Relaxed structures from a DFT study of Ru on Ga's site in GaN (P63mc)

They can include metastable forms and reference structures, such as a clean host or a free molecule. Learned potentials proposed many of the starting structures, and made any amorphous part.

A periodic cell (Ga149N150Ru, charge +1), relaxed in HSE06:
300
Lattice="15.9242 0 0 -7.9621 13.7908 0 0 0 15.534" pbc="T T T"
Ga 3.183 1.839 0.001
Ga 6.37 1.839 0.001
Ga -1.594 4.598 -0.002
Ga 11.147 4.598 -0.002
Ga -3.186 7.354 -0.002
Ga 3.184 7.356 -0.001
Ga 6.369 7.356 -0.001
Ga 1.592 10.113 -0.001
Ga 7.961 10.113 -0.001
Ga -3.186 12.87 0.001
Ga 3.185 12.871 -0.001
Ga 6.368 12.871 -0.001
N -0.002 1.839 1.952
N 3.184 1.839 1.959
N 6.369 1.839 1.96
N 9.555 1.839 1.952
N 12.739 1.839 1.952
N -1.593 4.597 1.952
N 1.591 4.598 1.952
N 4.776 4.598 1.952
N 7.962 4.598 1.952
N 11.146 4.597 1.952
N -3.186 7.355 1.952
N -0.001 7.355 1.952
N 3.184 7.355 1.952
N 6.369 7.355 1.952
N 9.554 7.355 1.952
N -4.778 10.112 1.952
N -1.593 10.112 1.952
N 1.592 10.113 1.952
N 4.776 10.113 1.952
N 7.961 10.113 1.952
N -6.371 12.871 1.952
N -3.186 12.872 1.959
N 0 12.871 1.952
N 3.184 12.871 1.952
N 6.369 12.871 1.952
Ga 1.586 0.917 2.581
Ga 4.776 0.92 2.581
Ga 7.967 0.917 2.58
Ga 11.148 0.919 2.585
Ga 14.329 0.919 2.585
Ga -0.003 3.679 2.585
Ga 3.183 3.684 2.581
Ga 6.37 3.684 2.58
Ga 9.556 3.679 2.585
Ga 12.739 3.678 2.586
Ga -1.593 6.436 2.586
Ga 1.591 6.438 2.585
Ga 4.776 6.439 2.586
Ga 7.962 6.438 2.585
Ga 11.146 6.436 2.586
Ga -3.186 9.192 2.585
Ga 0.001 9.193 2.585
Ga 3.185 9.194 2.586
Ga 6.368 9.194 2.586
Ga 9.552 9.193 2.585
Ga -4.783 11.948 2.58
Ga -1.588 11.948 2.581
Ga 1.595 11.95 2.586
Ga 4.776 11.951 2.586
Ga 7.958 11.95 2.586
N 1.587 0.917 4.541
N 7.966 0.917 4.541
N 11.147 0.919 4.54
N 14.33 0.919 4.54
N -0.001 3.678 4.541
N 3.184 3.683 4.541
N 6.369 3.683 4.541
N 9.554 3.678 4.541
N 12.739 3.678 4.54
N -1.593 6.436 4.54
N 1.592 6.437 4.54
N 4.777 6.436 4.541
N 7.961 6.437 4.54
N 11.146 6.436 4.54
N -3.186 9.194 4.541
N 0 9.194 4.54
N 3.184 9.194 4.54
N 6.369 9.194 4.54
N 9.553 9.194 4.54
N -4.782 11.949 4.541
N -1.589 11.949 4.541
N 1.592 11.952 4.541
N 4.776 11.952 4.54
N 7.961 11.952 4.541
N 4.776 0.92 4.561
Ga 3.169 1.848 5.137
Ga 6.384 1.848 5.137
Ga -3.186 12.854 5.137
Ga -0.008 1.841 5.171
Ga 9.561 1.841 5.171
Ga 12.739 1.84 5.173
Ga -1.595 4.598 5.175
Ga 1.586 4.602 5.171
Ga 4.776 4.603 5.174
Ga 7.967 4.602 5.171
Ga 11.148 4.598 5.175
Ga -3.186 7.353 5.175
Ga -0.002 7.355 5.173
Ga 3.184 7.357 5.174
Ga 6.369 7.357 5.174
Ga 9.555 7.355 5.173
Ga -4.78 10.106 5.171
Ga -1.591 10.106 5.171
Ga 1.593 10.112 5.174
Ga 4.776 10.113 5.175
Ga 7.96 10.112 5.174
Ga -6.376 12.868 5.174
Ga 0.005 12.868 5.174
Ga 3.186 12.871 5.174
Ga 6.367 12.871 5.174
N -0.001 1.841 7.128
N 3.174 1.845 7.129
N 6.379 1.845 7.128
N 9.554 1.841 7.128
N 12.739 1.841 7.128
N -1.593 4.597 7.129
N 1.589 4.596 7.128
N 4.777 4.598 7.131
N 7.964 4.596 7.128
N 11.146 4.597 7.129
N -3.186 7.355 7.129
N -0.002 7.354 7.128
N 3.183 7.355 7.129
N 6.37 7.355 7.129
N 9.555 7.354 7.128
N -4.776 10.112 7.128
N -1.595 10.112 7.128
N 1.591 10.113 7.129
N 4.776 10.113 7.129
N 7.962 10.113 7.129
N -6.372 12.871 7.131
N -3.186 12.86 7.128
N 0 12.871 7.131
N 3.184 12.873 7.129
N 6.369 12.873 7.129
Ru 4.777 0.92 7.695
Ga 1.554 0.904 7.783
Ga 7.999 0.903 7.783
Ga 11.153 0.918 7.767
Ga 14.325 0.918 7.767
Ga -0.006 3.681 7.769
Ga 3.179 3.719 7.783
Ga 6.374 3.719 7.783
Ga 9.559 3.681 7.769
Ga 12.739 3.679 7.766
Ga -1.594 6.435 7.766
Ga 1.589 6.442 7.767
Ga 4.776 6.447 7.767
Ga 7.963 6.442 7.767
Ga 11.147 6.435 7.766
Ga -3.186 9.188 7.769
Ga 0.004 9.189 7.767
Ga 3.185 9.195 7.766
Ga 6.368 9.195 7.766
Ga 9.55 9.189 7.767
Ga -4.811 11.927 7.783
Ga -1.56 11.927 7.783
Ga 1.602 11.946 7.767
Ga 7.951 11.946 7.767
Ga 4.776 11.951 7.766
N 1.588 0.918 9.723
N 4.776 0.92 9.683
N 7.965 0.918 9.723
N 11.146 0.919 9.718
N 14.331 0.919 9.718
N -0.001 3.678 9.72
N 3.184 3.682 9.723
N 6.369 3.682 9.723
N 9.553 3.678 9.72
N 12.739 3.678 9.718
N -1.593 6.436 9.718
N 1.592 6.436 9.718
N 4.776 6.436 9.719
N 7.961 6.436 9.718
N 11.146 6.436 9.718
N -3.186 9.194 9.72
N 0 9.194 9.718
N 3.184 9.194 9.718
N 6.369 9.194 9.718
N 9.553 9.194 9.718
N -4.782 11.95 9.723
N -1.59 11.95 9.723
N 1.592 11.952 9.719
N 4.776 11.952 9.718
N 7.961 11.952 9.719
Ga -0.009 1.842 10.362
Ga 3.167 1.849 10.357
Ga 6.386 1.849 10.357
Ga 9.562 1.842 10.362
Ga 12.739 1.84 10.357
Ga -1.595 4.598 10.357
Ga 1.585 4.603 10.362
Ga 4.776 4.604 10.366
Ga 7.968 4.603 10.362
Ga 11.148 4.598 10.357
Ga -3.186 7.353 10.357
Ga -0.002 7.355 10.357
Ga 3.184 7.357 10.357
Ga 6.369 7.357 10.357
Ga 9.555 7.355 10.357
Ga -4.779 10.105 10.362
Ga -1.592 10.105 10.362
Ga 1.593 10.112 10.357
Ga 4.776 10.113 10.356
Ga 7.96 10.112 10.357
Ga -6.377 12.868 10.366
Ga -3.186 12.852 10.357
Ga 0.006 12.868 10.366
Ga 3.186 12.871 10.357
Ga 6.367 12.871 10.357
N 0 1.839 12.31
N 3.188 1.837 12.302
N 6.365 1.837 12.302
N 9.553 1.839 12.31
N 12.739 1.839 12.308
N -1.593 4.597 12.308
N 1.592 4.596 12.31
N 4.776 4.597 12.312
N 7.961 4.596 12.31
N 11.146 4.597 12.308
N -3.186 7.355 12.308
N -0.001 7.355 12.308
N 3.184 7.355 12.308
N 6.369 7.355 12.308
N 9.554 7.355 12.308
N -4.778 10.114 12.31
N -1.594 10.114 12.31
N 1.591 10.113 12.308
N 4.776 10.113 12.308
N 7.962 10.113 12.308
N -6.37 12.872 12.312
N -3.186 12.876 12.302
N -0.001 12.872 12.312
N 3.184 12.872 12.308
N 6.369 12.872 12.308
Ga 1.59 0.919 12.947
Ga 4.776 0.92 12.95
Ga 7.963 0.919 12.947
Ga 11.148 0.919 12.946
Ga 14.33 0.919 12.946
Ga -0.003 3.679 12.947
Ga 3.184 3.679 12.947
Ga 6.369 3.679 12.947
Ga 9.556 3.679 12.947
Ga 12.739 3.678 12.945
Ga -1.593 6.436 12.945
Ga 1.592 6.437 12.946
Ga 4.776 6.439 12.946
Ga 7.961 6.437 12.946
Ga 11.146 6.436 12.945
Ga -3.186 9.192 12.947
Ga 0.001 9.193 12.946
Ga 3.185 9.194 12.945
Ga 6.368 9.194 12.945
Ga 9.552 9.193 12.946
Ga -4.779 11.951 12.947
Ga -1.592 11.951 12.947
Ga 1.595 11.95 12.946
Ga 4.776 11.951 12.945
Ga 7.958 11.95 12.946
N 1.593 0.92 14.898
N 4.776 0.92 14.9
N 7.96 0.92 14.899
N 11.146 0.919 14.898
N 14.331 0.919 14.898
N -0.001 3.678 14.898
N 3.184 3.676 14.898
N 6.369 3.676 14.898
N 9.554 3.678 14.898
N 12.739 3.678 14.897
N -1.593 6.436 14.897
N 1.592 6.436 14.898
N 4.776 6.436 14.898
N 7.961 6.436 14.898
N 11.146 6.436 14.897
N -3.186 9.194 14.898
N -0.001 9.194 14.898
N 3.184 9.194 14.897
N 6.369 9.194 14.897
N 9.554 9.194 14.898
N -4.777 11.953 14.898
N -1.595 11.953 14.898
N 1.592 11.952 14.898
N 4.776 11.952 14.897
N 7.961 11.952 14.898
Ga -0.003 1.84 15.532
Ga 9.556 1.84 15.532
Ga 12.739 1.839 15.532
Ga 1.59 4.598 15.532
Ga 4.776 4.599 15.531
Ga 7.963 4.598 15.532
Ga -0.001 7.355 15.532
Ga 9.554 7.355 15.532
Ga -4.778 10.111 15.532
Ga -1.593 10.111 15.532
Ga 4.776 10.113 15.532
Ga -6.372 12.871 15.531
Ga 0.001 12.871 15.531

A periodic cell (Ga149N150Ru, net moment 1 μB), relaxed in HSE06:
300
Lattice="15.9242 0 0 -7.9621 13.7908 0 0 0 15.534" pbc="T T T"
Ga 6.37 1.839 -0.001
Ga 9.555 1.839 -0.001
Ga 12.739 1.84 -0.001
Ga 1.592 4.598 0.002
Ga 7.962 4.597 -0.001
Ga 11.147 4.597 -0.001
Ga 0 7.354 0.002
Ga 3.18 7.353 0.003
Ga -4.78 10.113 0
Ga 7.96 10.112 -0.001
Ga -6.371 12.87 0
Ga -3.186 12.871 -0.001
Ga 0 12.872 -0.001
Ga 3.184 12.872 -0.001
N 3.185 1.835 1.948
N 4.779 4.596 1.947
N -1.596 10.115 1.948
N 1.592 10.116 1.947
N 0 1.837 1.951
N 6.371 1.839 1.951
N 9.555 1.84 1.952
N 12.74 1.84 1.952
N -1.592 4.598 1.951
N 1.593 4.599 1.96
N 7.963 4.597 1.952
N 11.148 4.597 1.952
N -3.187 7.356 1.951
N 0.001 7.355 1.96
N 3.178 7.351 1.962
N 6.368 7.355 1.95
N 9.552 7.355 1.951
N -4.78 10.113 1.952
N 4.775 10.112 1.95
N 7.959 10.112 1.952
N -6.371 12.87 1.952
N -3.187 12.871 1.951
N 0 12.873 1.951
N 3.185 12.873 1.952
N 6.368 12.87 1.951
Ga 1.593 0.918 2.587
Ga 4.778 0.918 2.586
Ga 7.963 0.92 2.588
Ga 11.148 0.921 2.588
Ga 14.331 0.918 2.587
Ga -0.002 3.674 2.586
Ga 3.19 3.673 2.581
Ga 6.371 3.677 2.587
Ga 9.556 3.678 2.588
Ga 12.74 3.679 2.589
Ga -1.597 6.436 2.586
Ga 1.587 6.433 2.607
Ga 4.778 6.432 2.585
Ga 7.961 6.435 2.587
Ga 11.145 6.436 2.587
Ga -3.186 9.195 2.587
Ga -0.002 9.201 2.581
Ga 3.182 9.197 2.585
Ga 6.367 9.193 2.587
Ga 9.552 9.194 2.588
Ga -4.778 11.952 2.588
Ga -1.593 11.954 2.586
Ga 1.592 11.954 2.587
Ga 4.776 11.951 2.587
Ga 7.96 11.951 2.588
N 1.594 0.917 4.541
N 4.782 0.917 4.537
N 7.965 0.922 4.54
N 11.149 0.922 4.541
N 14.33 0.916 4.54
N -0.003 3.67 4.538
N 3.199 3.666 4.529
N 6.374 3.676 4.54
N 9.558 3.679 4.541
N 12.743 3.68 4.543
N -1.602 6.437 4.538
N 4.779 6.43 4.537
N 7.96 6.435 4.54
N 11.143 6.436 4.54
N -3.187 9.197 4.541
N -0.004 9.213 4.529
N 3.181 9.198 4.537
N 6.366 9.192 4.541
N 9.551 9.194 4.541
N -4.778 11.952 4.541
N -1.593 11.958 4.537
N 1.593 11.957 4.54
N 4.775 11.951 4.54
N 7.96 11.95 4.541
N 1.581 6.43 4.59
Ga -0.001 1.831 5.176
Ga 3.191 1.83 5.178
Ga 6.372 1.838 5.176
Ga 9.557 1.841 5.177
Ga 12.742 1.841 5.177
Ga -1.587 4.6 5.179
Ga 1.603 4.558 5.172
Ga 4.781 4.591 5.177
Ga 7.965 4.596 5.176
Ga 11.149 4.599 5.177
Ga -3.193 7.358 5.176
Ga -0.03 7.384 5.172
Ga 3.196 7.361 5.166
Ga 6.369 7.353 5.177
Ga 9.551 7.355 5.176
Ga -4.781 10.114 5.177
Ga -1.598 10.124 5.178
Ga 1.589 10.12 5.177
Ga 4.775 10.114 5.177
Ga 7.958 10.112 5.177
Ga -6.371 12.869 5.177
Ga -3.185 12.872 5.176
Ga 0 12.875 5.176
Ga 3.185 12.874 5.176
Ga 6.368 12.869 5.176
N -0.005 1.817 7.129
N 3.203 1.802 7.129
N 6.375 1.836 7.131
N 9.559 1.842 7.13
N 12.744 1.843 7.131
N 1.64 4.456 7.115
N -1.576 4.607 7.135
N 4.788 4.586 7.129
N 7.969 4.597 7.13
N 11.153 4.599 7.131
N -3.208 7.362 7.129
N 3.215 7.371 7.119
N 6.368 7.351 7.13
N 9.547 7.356 7.129
N -0.102 7.468 7.115
N -4.786 10.114 7.13
N -1.616 10.148 7.129
N 1.588 10.128 7.13
N 4.773 10.114 7.13
N 7.955 10.11 7.13
N -6.374 12.864 7.13
N -3.189 12.87 7.128
N 0 12.878 7.131
N 3.187 12.877 7.13
N 6.366 12.866 7.129
Ru 1.544 6.41 7.66
Ga 1.597 0.911 7.765
Ga 4.788 0.907 7.769
Ga 7.968 0.923 7.767
Ga 11.151 0.924 7.766
Ga 14.328 0.91 7.768
Ga 0.001 3.647 7.773
Ga 3.225 3.631 7.781
Ga 6.381 3.674 7.767
Ga 9.561 3.679 7.766
Ga 12.747 3.682 7.766
Ga 4.781 6.42 7.771
Ga 7.959 6.435 7.767
Ga 11.136 6.438 7.768
Ga -1.621 6.453 7.773
Ga -3.191 9.203 7.765
Ga 3.173 9.204 7.771
Ga 6.363 9.19 7.766
Ga 9.549 9.194 7.766
Ga -0.021 9.252 7.781
Ga 7.959 11.948 7.766
Ga -4.78 11.951 7.766
Ga -1.598 11.969 7.769
Ga 1.594 11.964 7.767
Ga 4.775 11.951 7.767
N 1.593 0.916 9.72
N 4.781 0.916 9.723
N 7.965 0.921 9.72
N 11.149 0.921 9.72
N 14.33 0.916 9.721
N -0.002 3.67 9.722
N 3.195 3.665 9.728
N 6.373 3.676 9.721
N 9.557 3.679 9.72
N 12.742 3.679 9.719
N -1.601 6.438 9.722
N 1.578 6.428 9.698
N 4.776 6.43 9.72
N 7.959 6.435 9.72
N 11.143 6.437 9.721
N -3.188 9.197 9.72
N -0.007 9.21 9.728
N 3.179 9.196 9.72
N 6.365 9.192 9.719
N 9.551 9.193 9.719
N 7.959 11.95 9.719
N -4.778 11.952 9.72
N -1.594 11.958 9.723
N 1.593 11.956 9.72
N 4.775 11.95 9.72
Ga 1.597 4.591 10.341
Ga 3.175 7.35 10.335
Ga -0.004 7.363 10.341
Ga 0 1.833 10.358
Ga 3.187 1.83 10.362
Ga 6.372 1.838 10.357
Ga 9.557 1.84 10.356
Ga 12.741 1.84 10.355
Ga -1.59 4.599 10.356
Ga 4.78 4.594 10.36
Ga 7.964 4.597 10.356
Ga 11.149 4.598 10.355
Ga -3.191 7.359 10.358
Ga 6.365 7.353 10.355
Ga 9.55 7.355 10.356
Ga -4.782 10.114 10.355
Ga -1.6 10.12 10.362
Ga 1.59 10.118 10.36
Ga 4.773 10.111 10.355
Ga 7.958 10.111 10.355
Ga -6.372 12.868 10.355
Ga -3.187 12.871 10.359
Ga 0 12.874 10.357
Ga 3.185 12.874 10.356
Ga 6.367 12.869 10.356
N -0.001 1.837 12.31
N 3.184 1.835 12.313
N 6.37 1.838 12.31
N 9.555 1.84 12.309
N 12.74 1.84 12.309
N -1.592 4.598 12.309
N 1.592 4.596 12.301
N 4.778 4.596 12.312
N 7.963 4.597 12.309
N 11.148 4.597 12.309
N -3.187 7.356 12.31
N -0.001 7.356 12.301
N 3.179 7.352 12.297
N 6.366 7.354 12.309
N 9.552 7.355 12.309
N -4.781 10.113 12.308
N -1.596 10.115 12.313
N 1.591 10.115 12.312
N 4.774 10.112 12.309
N 7.959 10.112 12.308
N -6.372 12.869 12.308
N -3.187 12.871 12.311
N -0.001 12.872 12.31
N 3.184 12.873 12.309
N 6.368 12.87 12.309
Ga 1.591 0.917 12.945
Ga 4.778 0.919 12.946
Ga 7.963 0.92 12.945
Ga 11.147 0.92 12.944
Ga 14.331 0.918 12.944
Ga 0.001 3.678 12.942
Ga 3.183 3.677 12.943
Ga 6.371 3.677 12.945
Ga 9.555 3.678 12.944
Ga 12.74 3.678 12.944
Ga -1.592 6.438 12.942
Ga 1.589 6.435 12.94
Ga 4.772 6.436 12.941
Ga 7.959 6.435 12.944
Ga 11.145 6.436 12.945
Ga -3.188 9.195 12.946
Ga -0.002 9.193 12.943
Ga 3.182 9.189 12.941
Ga 6.367 9.193 12.943
Ga 9.552 9.194 12.944
Ga -4.78 11.951 12.945
Ga -1.593 11.954 12.946
Ga 1.592 11.954 12.945
Ga 4.775 11.951 12.944
Ga 7.96 11.95 12.944
N 1.591 0.918 14.898
N 4.778 0.919 14.898
N 7.963 0.92 14.898
N 11.147 0.92 14.897
N 14.331 0.919 14.898
N 0.001 3.678 14.897
N 3.183 3.678 14.898
N 6.37 3.677 14.897
N 9.555 3.678 14.898
N 12.74 3.678 14.897
N -1.592 6.437 14.897
N 1.59 6.435 14.896
N 4.773 6.437 14.897
N 7.96 6.435 14.897
N 11.145 6.436 14.898
N -3.188 9.194 14.898
N -0.002 9.193 14.898
N 3.183 9.19 14.897
N 6.368 9.193 14.897
N 9.552 9.194 14.897
N -4.779 11.952 14.898
N -1.593 11.953 14.898
N 1.592 11.953 14.897
N 4.776 11.951 14.897
N 7.96 11.951 14.897
Ga -0.001 1.838 15.532
Ga 3.184 1.837 15.53
Ga -1.592 4.597 15.531
Ga 4.777 4.596 15.529
Ga -3.186 7.356 15.532
Ga 6.367 7.355 15.531
Ga 9.553 7.355 15.532
Ga -1.595 10.114 15.53
Ga 1.592 10.114 15.529
Ga 4.775 10.112 15.531
Ga 6.368 12.87 15.532

A periodic cell (Ga149N150Ru, charge -1, net moment 4 μB), relaxed in HSE06:
300
Lattice="15.9242 0 0 -7.9621 13.7908 0 0 0 15.534" pbc="T T T"
Ru -0.007 1.842 0.031
Ga 6.378 1.84 0.001
Ga 9.544 1.841 0.001
Ga 7.959 4.599 0
Ga -3.192 7.362 0.001
Ga 3.187 7.36 0
Ga 6.369 7.355 -0.001
Ga 9.55 7.355 0
Ga -4.774 10.104 0.001
Ga 4.774 10.108 0
N 3.196 1.836 1.959
N 6.376 1.84 1.956
N 9.552 1.84 1.956
N 12.737 1.836 1.956
N -1.592 4.6 1.956
N 1.594 4.601 1.952
N 4.777 4.596 1.953
N 7.961 4.598 1.954
N 11.147 4.596 1.954
N -3.188 7.355 1.956
N -0.001 7.355 1.951
N 3.187 7.357 1.955
N 6.37 7.354 1.954
N 9.553 7.354 1.954
N -4.776 10.106 1.956
N -1.593 10.112 1.953
N 1.592 10.113 1.953
N 4.776 10.11 1.955
N 7.962 10.113 1.953
N -6.362 12.862 1.959
N -3.182 12.869 1.953
N 0.001 12.871 1.953
N 3.184 12.871 1.951
N 6.366 12.867 1.952
N 0.013 1.83 2.166
Ga 1.61 0.909 2.619
Ga 4.782 0.919 2.588
Ga 7.964 0.919 2.59
Ga 11.149 0.92 2.586
Ga 14.333 0.914 2.606
Ga 0.005 3.678 2.606
Ga 3.179 3.673 2.585
Ga 6.368 3.678 2.588
Ga 9.555 3.678 2.587
Ga 12.746 3.673 2.584
Ga -1.593 6.433 2.586
Ga 1.592 6.433 2.584
Ga 4.776 6.434 2.587
Ga 7.961 6.436 2.588
Ga 11.146 6.434 2.587
Ga -3.184 9.192 2.59
Ga 0 9.192 2.585
Ga 3.185 9.193 2.588
Ga 6.37 9.195 2.587
Ga 9.553 9.194 2.588
Ga -4.775 11.948 2.588
Ga -1.592 11.951 2.586
Ga 1.594 11.952 2.585
Ga 4.779 11.952 2.584
Ga 7.963 11.959 2.585
N 4.784 0.917 4.544
N 7.962 0.918 4.544
N 11.142 0.918 4.542
N 3.185 3.677 4.544
N 6.37 3.678 4.542
N 9.553 3.678 4.542
N 12.738 3.678 4.543
N -1.595 6.44 4.542
N 1.594 6.439 4.541
N 4.778 6.436 4.542
N 7.961 6.435 4.543
N 11.145 6.436 4.542
N -3.184 9.193 4.544
N 0 9.194 4.541
N 3.184 9.194 4.542
N 6.369 9.192 4.542
N 9.554 9.192 4.542
N -4.773 11.946 4.544
N 4.774 11.948 4.541
N -1.591 11.95 4.542
N 1.591 11.951 4.541
N 7.962 11.951 4.544
N 1.613 0.907 4.577
N 14.313 0.908 4.572
N 0 3.698 4.572
Ga 0 1.838 5.154
Ga 3.192 1.838 5.186
Ga 6.371 1.838 5.177
Ga 9.554 1.838 5.176
Ga 12.734 1.838 5.183
Ga -1.595 4.601 5.183
Ga 1.594 4.601 5.184
Ga 4.776 4.596 5.175
Ga 7.961 4.597 5.177
Ga 11.147 4.596 5.174
Ga -3.186 7.355 5.176
Ga 0 7.355 5.174
Ga 3.185 7.355 5.175
Ga 6.369 7.355 5.177
Ga 9.554 7.355 5.177
Ga -4.777 10.111 5.177
Ga -1.592 10.113 5.177
Ga 1.592 10.113 5.176
Ga 4.776 10.112 5.175
Ga 7.961 10.114 5.175
Ga -6.366 12.864 5.186
Ga -3.184 12.87 5.177
Ga 0 12.87 5.177
Ga 3.185 12.871 5.174
Ga 6.367 12.867 5.184
N 0 1.838 7.122
N 3.191 1.84 7.137
N 6.371 1.839 7.131
N 9.552 1.839 7.13
N 12.733 1.84 7.135
N -1.597 4.6 7.135
N 1.596 4.6 7.136
N 4.78 4.598 7.128
N 7.961 4.597 7.13
N 11.143 4.599 7.127
N -3.187 7.356 7.13
N -0.001 7.357 7.128
N 3.186 7.356 7.129
N 6.369 7.355 7.13
N 9.553 7.355 7.13
N -4.778 10.111 7.131
N -1.593 10.113 7.131
N 1.592 10.113 7.13
N 4.776 10.111 7.129
N 7.961 10.109 7.128
N -6.369 12.865 7.137
N -3.184 12.87 7.13
N 0 12.871 7.131
N 3.183 12.87 7.128
N 6.368 12.865 7.136
Ga 1.59 0.92 7.759
Ga 4.779 0.918 7.768
Ga 7.962 0.919 7.767
Ga 11.144 0.918 7.765
Ga 14.333 0.921 7.758
Ga -0.001 3.674 7.758
Ga 3.188 3.679 7.766
Ga 6.369 3.678 7.766
Ga 9.553 3.678 7.766
Ga 12.735 3.679 7.763
Ga -1.593 6.438 7.765
Ga 1.592 6.438 7.765
Ga 4.777 6.435 7.766
Ga 7.961 6.436 7.767
Ga 11.146 6.435 7.766
Ga -3.185 9.193 7.767
Ga 0 9.193 7.767
Ga 3.184 9.193 7.766
Ga 6.369 9.194 7.766
Ga 9.554 9.193 7.766
Ga 7.962 11.948 7.766
Ga -4.776 11.95 7.768
Ga -1.593 11.952 7.768
Ga 1.592 11.952 7.767
Ga 4.775 11.95 7.765
N 1.593 0.918 9.712
N 4.78 0.917 9.718
N 7.961 0.919 9.719
N 11.141 0.917 9.714
N 14.33 0.919 9.711
N -0.001 3.679 9.711
N 3.189 3.679 9.713
N 6.369 3.678 9.719
N 9.552 3.678 9.718
N 12.733 3.681 9.71
N -1.594 6.441 9.714
N 1.591 6.441 9.715
N 4.777 6.436 9.718
N 7.961 6.436 9.719
N 11.145 6.437 9.718
N -3.186 9.194 9.719
N -0.001 9.194 9.72
N 3.184 9.194 9.718
N 6.368 9.193 9.718
N 9.554 9.193 9.719
N -4.774 11.95 9.718
N 4.772 11.949 9.715
N 7.962 11.947 9.713
N -1.593 11.951 9.721
N 1.591 11.951 9.72
Ga 3.185 1.839 10.35
Ga 12.735 1.841 10.344
Ga -1.598 4.599 10.343
Ga 1.594 4.598 10.344
Ga -6.371 12.87 10.35
Ga 6.369 12.868 10.344
Ga 0 1.838 10.355
Ga 6.368 1.838 10.357
Ga 9.553 1.839 10.356
Ga 4.776 4.597 10.357
Ga 7.961 4.597 10.356
Ga 11.145 4.597 10.356
Ga -3.186 7.355 10.356
Ga -0.001 7.354 10.357
Ga 3.183 7.355 10.356
Ga 6.368 7.355 10.356
Ga 9.554 7.355 10.356
Ga -4.778 10.113 10.357
Ga -1.593 10.113 10.357
Ga 1.592 10.113 10.357
Ga 4.776 10.114 10.356
Ga 7.961 10.113 10.357
Ga -3.186 12.871 10.36
Ga -0.001 12.871 10.357
Ga 3.184 12.872 10.357
N -0.001 1.839 12.304
N 3.193 1.844 12.292
N 6.37 1.84 12.307
N 9.55 1.84 12.306
N 12.723 1.847 12.284
N -1.608 4.605 12.284
N 1.604 4.604 12.285
N 4.779 4.599 12.308
N 7.96 4.598 12.308
N 11.141 4.6 12.307
N -3.189 7.357 12.306
N -0.002 7.354 12.309
N 3.185 7.357 12.307
N 6.368 7.355 12.308
N 9.552 7.355 12.308
N -4.778 10.111 12.307
N -1.593 10.113 12.309
N 1.591 10.113 12.309
N 4.775 10.111 12.307
N 7.961 10.11 12.308
N -6.371 12.861 12.292
N -3.186 12.871 12.311
N -0.001 12.871 12.309
N 3.184 12.872 12.309
N 6.369 12.857 12.285
Ga 1.602 0.913 12.946
Ga 4.774 0.922 12.95
Ga 7.961 0.92 12.946
Ga 11.147 0.924 12.947
Ga 14.314 0.911 12.925
Ga -0.002 3.696 12.925
Ga 3.18 3.675 12.941
Ga 6.368 3.677 12.946
Ga 9.553 3.678 12.945
Ga 12.739 3.677 12.94
Ga -1.597 6.433 12.947
Ga 1.592 6.431 12.947
Ga 4.775 6.435 12.945
Ga 7.96 6.436 12.944
Ga 11.145 6.436 12.945
Ga -3.187 9.194 12.946
Ga -0.001 9.192 12.946
Ga 3.185 9.193 12.946
Ga 6.368 9.195 12.945
Ga 9.553 9.195 12.946
Ga -4.782 11.952 12.95
Ga -1.595 11.953 12.947
Ga 1.593 11.953 12.946
Ga 4.78 11.953 12.947
Ga 7.961 11.956 12.941
N 1.747 0.83 14.848
N 14.172 0.845 14.82
N -0.016 3.852 14.82
N 4.811 0.919 14.899
N 7.961 0.918 14.897
N 11.11 0.921 14.897
N 3.186 3.68 14.894
N 6.37 3.68 14.899
N 9.548 3.681 14.899
N 12.728 3.683 14.894
N 4.779 6.437 14.898
N 7.96 6.436 14.897
N 11.14 6.439 14.899
N -1.613 6.466 14.897
N 1.605 6.458 14.897
N -3.185 9.194 14.897
N 0 9.196 14.898
N 3.184 9.194 14.897
N 6.369 9.191 14.898
N 9.552 9.191 14.899
N -4.76 11.922 14.899
N -1.589 11.949 14.899
N 4.764 11.929 14.897
N 7.96 11.949 14.894
N 1.59 11.95 14.898
Ga 3.2 1.832 15.531
Ga 12.721 1.834 15.529
Ga -1.598 4.614 15.529
Ga 1.583 4.602 15.524
Ga 4.772 4.596 15.532
Ga 11.145 4.597 15.531
Ga -0.002 7.351 15.527
Ga -1.593 10.112 15.532
Ga 1.592 10.113 15.531
Ga 7.96 10.118 15.532
Ga -6.357 12.86 15.531
Ga -3.186 12.871 15.529
Ga 0 12.872 15.532
Ga 3.187 12.874 15.527
Ga 6.36 12.876 15.524
